Relaxed surfaces of TlInS2 (I4/mcm)

Miller indices refer to the conventional cell with roughly a = 7.8 Å, c = 6.7 Å. A slab's termination, or an adsorbate's site, needn't be the most stable one. Unless it was free, the lattice is the bulk crystal's, which may come from another functional.

A (110) slab (6 In, 12 S and 6 Tl atoms), relaxed in r2SCAN+rVV10 with the first 12 atoms held:
24
Lattice="6.4397 0 0 -2.9925 5.7022 0 0 0 30.9327" pbc="T T F"
S 4.082 1.426 11.813
Tl 0.862 1.426 12.711
Tl 2.585 4.277 12.711
S -0.634 4.277 13.609
In 3.22 0 15.466
S 5.671 0.464 15.466
S 2.492 2.387 15.466
In -1.496 2.851 15.466
S -0.634 4.277 17.324
Tl 0.862 1.426 18.222
Tl 2.585 4.277 18.222
S 4.082 1.426 19.12
Tl 0.862 1.426 7.528
S 4.082 1.426 8.087
In 4.835 2.892 9.935
S 0.893 3.245 9.934
S -2.162 5.308 9.934
In 0.336 5.661 9.935
In 4.835 2.892 20.998
S 0.893 3.245 20.998
S -2.162 5.308 20.998
In 0.336 5.661 20.998
S 4.082 1.426 22.846
Tl 0.862 1.426 23.405

A (110) slab (6 In, 12 S and 6 Tl atoms), relaxed in r2SCAN+rVV10 with the first 11 atoms held:
24
Lattice="6.4397 0 0 -2.9925 5.7022 0 0 0 30.0349" pbc="T T F"
S 4.082 1.426 11.813
Tl 0.862 1.426 12.711
Tl 2.585 4.277 12.711
S -0.634 4.277 13.609
In 3.22 0 15.466
S 5.671 0.464 15.466
S 2.492 2.387 15.466
In -1.496 2.851 15.466
S -0.634 4.277 17.324
Tl 0.862 1.426 18.222
Tl 2.585 4.277 18.222
Tl 0.862 1.426 7.248
Tl 2.585 4.277 7.248
S 4.082 1.426 8.069
S 0.952 3.317 9.824
S -2.221 5.236 9.824
In 3.224 0.006 9.989
In 4.94 2.845 9.989
S 4.082 1.426 18.88
S 0.947 3.321 20.699
S -2.216 5.233 20.699
In 3.226 0.01 20.847
In 4.937 2.841 20.847
S 4.082 1.426 22.619

A (100) slab (6 In, 12 S and 6 Tl atoms), relaxed in r2SCAN+rVV10:
24
Lattice="6.6632 0 0 0 7.7936 0 0 0 24.8207" pbc="T T F"
S 3.332 2.548 7.278
S 0 5.246 7.278
In 1.666 3.897 8.491
In 4.997 3.897 8.491
Tl 1.666 0 8.6
Tl 4.997 0 8.6
S 0 2.546 9.833
S 3.332 5.247 9.833
S 3.332 1.292 11.078
S 0 6.501 11.078
In 1.666 0 12.41
In 4.997 0 12.41
Tl 1.666 3.897 12.41
Tl 4.997 3.897 12.41
S 0 1.292 13.743
S 3.332 6.501 13.743
S 3.332 2.546 14.988
S 0 5.247 14.988
Tl 1.666 0 16.221
Tl 4.997 0 16.221
In 1.666 3.897 16.329
In 4.997 3.897 16.329
S 0 2.548 17.542
S 3.332 5.246 17.542
